Relaxed structures from a DFT study of interstitial Cl in amorphous In-Ga-Zn oxide (In:Ga:Zn = 2:2:1)

They can include metastable forms and reference structures, such as a clean host or a free molecule. Learned potentials proposed many of the starting structures, and made any amorphous part.

A periodic cell (ClGa28In28O98Zn14, charge -1), relaxed in r2SCAN:
169
Lattice="12.8972 0 0 0 12.8972 0 0 0 12.8972" pbc="T T T"
O 9.473 2.283 0.101
O 10.227 4.913 0.184
Ga 7.986 3.425 0.387
O 9.22 7.848 0.353
O 7.133 10.029 0.484
Zn 0.636 12.505 0.56
O 1.884 0.98 0.753
Ga 11.303 3.496 0.792
Ga 10.621 6.66 0.755
O 11.885 10.59 0.843
O 4.781 12.245 0.875
Ga 10.217 11.371 1.111
Ga 4.22 4.481 1.2
O 12.889 4.636 1.192
O 12.186 7.561 1.165
O 1.971 8.695 1.393
In 5.591 1.394 1.487
Ga 8.294 8.938 1.46
In 3.218 10.796 1.454
Zn 6.64 11.584 1.516
O 7.415 0.406 1.568
O 5.888 5.317 1.591
O 4.027 2.767 1.683
O 2.835 5.565 1.775
Zn 0.141 9.39 1.796
O 4.55 9.178 1.913
O 10.532 0.026 2.017
O 1.336 11.272 2.135
In 9.069 1.557 2.19
O 8.15 3.521 2.222
O 9.428 10.165 2.262
Zn 2.462 1.774 2.41
O 10.91 2.962 2.536
Ga 1.275 4.818 2.491
O 10.475 6.185 2.649
In 3.025 7.51 2.782
O 7.275 8.246 2.81
Ga 12.077 7.031 2.975
O 1.379 3.174 3.207
Zn 9.536 4.582 3.217
O 12.882 0.632 3.342
Ga 6.146 5.717 3.323
Ga 5.848 9.355 3.27
O 6.189 11.147 3.345
O 0.803 6.283 3.532
O 12.233 8.856 3.518
O 5.651 1.197 3.659
Ga 1.3 12.33 3.693
Ga 11.137 0.085 3.779
O 2.91 0.297 3.754
O 4.708 6.811 3.808
Zn 10.433 9.766 3.902
O 8.683 0.727 4.071
In 12.492 2.671 4.16
Zn 7.013 12.711 4.163
O 7.648 5.952 4.292
O 5.539 4.318 4.41
O 2.452 8.706 4.365
O 10.962 11.447 4.698
Ga 5.656 2.551 4.841
In 7.924 7.903 4.95
O 9.947 8.175 4.907
O 11.848 4.646 5.017
O 11.086 1.401 5.134
O 9.182 4.003 5.129
O 6.052 8.967 5.081
In 0.516 9.31 5.17
O 1.038 11.319 5.169
O 2.564 4.64 5.33
In 4.034 12.888 5.516
In 4.182 5.764 5.627
In 9.088 1.94 5.69
In 0.729 5.46 5.705
O 4.125 10.719 5.846
Ga 3.353 9.073 5.939
Cl 8.421 10.525 5.853
O 4.257 2.118 5.983
O 0.592 2.818 6.091
In 7.321 4.787 6.098
O 0.095 7.454 6.098
O 6.13 12.413 6.112
O 6.98 2.579 6.217
Zn 2.463 2.812 6.236
Ga 5.952 10.523 6.152
Ga 10.554 4.495 6.298
O 4.034 7.564 6.716
In 11.022 7.937 6.678
In 10.686 11.962 6.742
O 11.891 9.96 6.783
O 7.497 6.993 6.905
O 9.053 0.383 7.024
O 1.806 9.372 6.997
O 2.654 0.082 7.125
O 5.439 5.006 7.101
In 1.155 11.569 7.238
Zn 12.25 1.992 7.299
O 10.426 6.017 7.271
O 10.414 2.973 7.406
Zn 5.759 7.634 7.608
O 12.376 0.041 7.654
O 1.372 5.857 7.705
O 6.215 9.632 7.803
In 5.075 3.15 7.921
Ga 1.298 7.731 7.905
In 7.244 0.396 7.962
O 8.245 4.654 7.998
Ga 8.824 6.489 8.209
O 9.596 8.307 8.237
O 2.983 2.893 8.295
In 8.359 9.987 8.468
O 10.091 11.163 8.609
O 5.419 1.17 8.659
Ga 9.11 3.242 8.782
O 12.556 7.943 8.821
In 11.663 9.862 8.927
In 3.373 0.653 9.022
In 1.524 4.228 9.015
O 0.029 2.624 9.076
O 0.561 11.031 9.232
O 7.213 11.601 9.245
Zn 5.418 10.694 9.276
O 8.033 1.916 9.414
O 2.423 8.304 9.37
O 3.687 11.421 9.484
O 5.471 7.522 9.566
O 3.2 5.55 9.849
In 12.733 0.267 9.857
O 5.417 3.559 10.002
O 8.38 6.498 10.067
O 10.052 4.002 10.211
Ga 3.712 7.278 10.179
O 1.786 0.662 10.302
O 10.95 1.323 10.26
O 12.856 4.9 10.343
In 2.203 10.236 10.342
Ga 11.722 3.136 10.409
Ga 7.006 7.647 10.547
O 8.029 9.221 10.527
In 12.615 7.031 10.657
In 6.235 1.81 10.799
Ga 4.008 4.273 10.862
O 11.111 9.523 10.895
O 4.341 0.831 11.262
Ga 9.459 5.374 11.315
O 10.727 6.782 11.447
Zn 9.641 8.442 11.405
O 5.507 10.605 11.37
O 7.417 0.28 11.535
In 9.422 0.795 11.49
O 2.503 3.403 11.502
In 7.592 11.116 11.499
O 0.785 9.197 11.622
O 3.664 8.19 11.843
O 12.662 12.171 11.767
Zn 2.461 1.472 11.925
Ga 4.364 12.006 11.878
O 1.26 6.535 11.972
Ga 12.259 10.407 11.957
O 12.27 2.933 12.189
In 0.895 4.486 12.24
O 7.801 4.895 12.165
O 6.453 7.498 12.289
O 2.813 11.061 12.275
O 9.527 11.687 12.33
O 4.606 5.117 12.375
Ga 1.962 8.074 12.579
Ga 6.303 5.766 12.736
Zn 5.307 9.054 12.731
O 6.368 2.646 12.819

A periodic cell (ClGa28In28O98Zn14, charge -1), relaxed in HSE06:
169
Lattice="12.8972 0 0 0 12.8972 0 0 0 12.8972" pbc="T T T"
O 9.515 2.291 0.093
O 10.244 4.927 0.161
O 9.206 7.839 0.348
Ga 8.024 3.427 0.359
O 7.159 10.053 0.482
O 1.908 0.837 0.805
Ga 11.324 3.51 0.764
Ga 10.596 6.658 0.768
O 4.822 12.294 0.813
Zn 0.457 12.536 0.763
O 11.971 10.709 0.885
O 0.004 4.652 1.15
Ga 10.228 11.363 1.108
Ga 4.196 4.489 1.182
O 12.129 7.614 1.155
In 5.625 1.424 1.433
O 1.944 8.632 1.413
Ga 8.288 8.937 1.449
O 7.448 0.443 1.467
In 3.269 10.961 1.455
Zn 6.663 11.626 1.495
O 4.032 2.756 1.606
O 5.871 5.313 1.586
O 2.837 5.575 1.804
Zn 0.188 9.433 1.836
O 4.527 9.256 1.93
O 10.502 0.019 2.011
In 9.066 1.559 2.183
O 8.184 3.519 2.19
O 9.466 10.133 2.226
O 1.409 11.2 2.24
Zn 2.505 1.759 2.402
O 10.952 2.967 2.51
Ga 1.26 4.822 2.467
O 10.487 6.176 2.661
In 3.072 7.569 2.763
O 7.266 8.262 2.8
Ga 12.063 7.082 2.947
O 1.386 3.165 3.146
O 12.863 0.526 3.221
Zn 9.607 4.521 3.191
Ga 5.864 9.402 3.25
Ga 6.077 5.684 3.325
O 6.228 11.176 3.315
O 0.722 6.245 3.527
O 12.221 8.886 3.526
O 5.677 1.245 3.581
Ga 1.317 12.322 3.742
Ga 11.119 0.051 3.765
O 2.926 0.279 3.801
O 4.679 6.815 3.816
Zn 10.406 9.771 3.905
O 8.649 0.742 4.045
In 12.563 2.577 4.151
Zn 6.971 12.746 4.185
O 5.365 4.293 4.323
O 7.548 5.926 4.33
O 2.393 8.613 4.415
O 10.92 11.444 4.726
Ga 5.623 2.558 4.801
In 7.868 7.875 4.939
O 9.873 8.194 4.899
O 11.057 1.389 5.056
O 9.253 4.035 5.118
O 6.055 8.988 5.053
In 0.493 9.33 5.19
O 1.01 11.328 5.22
O 12.042 4.434 5.254
O 2.485 4.633 5.428
In 9.095 1.952 5.648
In 4.155 5.721 5.604
In 3.996 12.865 5.59
In 0.741 5.649 5.665
O 4.106 10.678 5.819
O 0.717 2.166 5.921
Ga 3.334 9.035 5.941
Cl 8.392 10.521 5.899
O 4.268 2.088 5.983
O 7.008 2.619 6.096
In 7.345 4.771 6.107
O 12.863 7.511 6.054
O 6.091 12.399 6.106
Zn 2.439 2.785 6.218
Ga 5.927 10.509 6.154
Ga 10.588 4.479 6.339
O 4.044 7.527 6.69
In 10.943 7.985 6.659
O 11.866 9.977 6.821
In 10.645 11.958 6.767
O 7.485 6.994 6.912
O 9.023 0.39 6.983
O 5.438 4.951 7.043
O 1.795 9.358 7.012
O 10.419 6.039 7.246
O 2.712 12.859 7.242
Zn 12.288 1.954 7.265
In 1.103 11.597 7.267
O 10.404 2.936 7.397
Zn 5.742 7.619 7.622
O 12.326 -0.001 7.728
O 1.374 5.968 7.691
O 6.175 9.622 7.805
In 5.03 3.142 7.914
In 7.241 0.389 7.961
O 8.271 4.657 7.978
Ga 1.333 7.801 7.998
Ga 8.819 6.489 8.199
O 9.579 8.309 8.245
O 2.946 2.937 8.27
In 8.342 9.979 8.468
O 5.403 1.171 8.624
O 10.067 11.145 8.626
Ga 9.116 3.234 8.762
O 12.595 7.996 8.887
O 0.008 2.745 8.973
In 1.516 4.312 8.956
In 11.658 9.883 8.957
In 3.377 0.676 9.084
O 7.202 11.592 9.213
O 7.971 1.955 9.328
Zn 5.422 10.676 9.289
O 0.58 11.029 9.267
O 2.5 8.347 9.406
O 5.479 7.496 9.587
O 3.731 11.472 9.664
In 12.729 0.25 9.899
O 3.17 5.541 9.894
O 5.365 3.529 9.989
O 8.364 6.49 10.05
O 10.053 4.006 10.192
Ga 3.733 7.259 10.228
O 1.753 0.764 10.3
O 10.973 1.341 10.259
O 12.881 4.93 10.329
Ga 11.739 3.163 10.365
In 2.209 10.24 10.379
O 8.04 9.226 10.528
Ga 7.018 7.649 10.56
In 12.594 7.03 10.679
In 6.256 1.814 10.772
Ga 3.988 4.247 10.888
O 11.137 9.568 10.938
O 4.352 0.845 11.246
Ga 9.457 5.384 11.292
O 7.498 0.29 11.434
O 10.707 6.797 11.415
Zn 9.663 8.473 11.419
O 5.562 10.589 11.37
In 9.492 0.783 11.535
In 7.615 11.128 11.491
O 2.541 3.392 11.645
O 0.81 9.233 11.659
Ga 4.37 11.985 11.778
O 12.663 12.219 11.803
O 3.677 8.145 11.889
Zn 2.437 1.441 11.989
O 1.234 6.559 11.974
Ga 12.305 10.449 11.982
O 12.284 2.962 12.148
In 0.909 4.504 12.212
O 7.817 4.917 12.173
O 6.457 7.501 12.295
O 2.881 11.011 12.289
O 9.548 11.684 12.333
O 4.624 5.122 12.365
Ga 1.966 8.077 12.596
Ga 6.31 5.77 12.746
Zn 5.308 9.068 12.739
O 6.418 2.648 12.768
